Relaxed structures: P-3m1 CaMg2Sb2(0001) on P-3m1 SrMg2Bi2(0001)

1 cell of CaMg2Sb2(0001) on 1 of SrMg2Bi2(0001), with [1-210] along [11-20]; the film is strained by +3.1% and +3.1% in the plane and −1.8% along its normal. The learned potential PET-MAD placed the film on the substrate, for up to three pairs of terminations. DFT then relaxed up to 6 Å on each side of the interface, with the rest of the substrate held and the rest of the film rigid, and the same atoms of each slab alone.

The interface (6 Bi, 3 Ca, 12 Mg, 6 Sb and 3 Sr atoms), relaxed in r2SCAN+rVV10:
30
Lattice="4.7958 0 0 -2.3979 4.1533 0 0 0 57.6" pbc="T T F"
Mg 2.395 1.388 7.111
Bi 0 2.771 7.682
Sr 0.004 0.002 9.811
Bi 2.398 1.384 11.841
Mg 0 2.769 12.802
Mg 2.398 1.384 14.791
Bi 0 2.769 15.752
Sr 0 0 17.766
Bi 2.398 1.384 19.78
Mg 0 2.769 20.741
Mg 2.398 1.384 22.73
Bi 0 2.769 23.691
Sr 2.397 4.149 25.717
Bi 2.399 1.382 27.725
Mg 0.002 2.768 28.696
Mg 2.399 1.379 30.693
Sb -0.002 2.763 31.572
Ca 2.401 4.141 33.365
Sb 2.395 1.377 35.152
Mg -0.003 2.763 36.028
Mg 2.395 1.378 38.039
Sb -0.003 2.762 38.918
Ca 2.395 4.147 40.734
Sb 2.395 1.378 42.55
Mg -0.003 2.763 43.428
Mg 2.395 1.378 45.44
Sb -0.003 2.762 46.318
Ca 2.395 4.152 48.077
Sb 2.391 1.379 49.983
Mg -0.009 2.763 50.489

The strained slab of P-3m1 CaMg2Sb2(0001) alone (3 Ca, 6 Mg and 6 Sb atoms), relaxed in r2SCAN+rVV10:
15
Lattice="4.7958 0 0 -2.3979 4.1533 0 0 0 33.6" pbc="T T F"
Mg 2.395 1.384 7.049
Sb 0 2.768 7.543
Ca 2.397 4.144 9.452
Sb 2.396 1.378 11.214
Mg -0.003 2.763 12.089
Mg 2.395 1.378 14.101
Sb -0.003 2.762 14.979
Ca 2.395 4.147 16.796
Sb 2.395 1.378 18.612
Mg -0.003 2.763 19.49
Mg 2.395 1.378 21.502
Sb -0.003 2.762 22.38
Ca 2.395 4.152 24.138
Sb 2.391 1.379 26.045
Mg -0.009 2.763 26.551
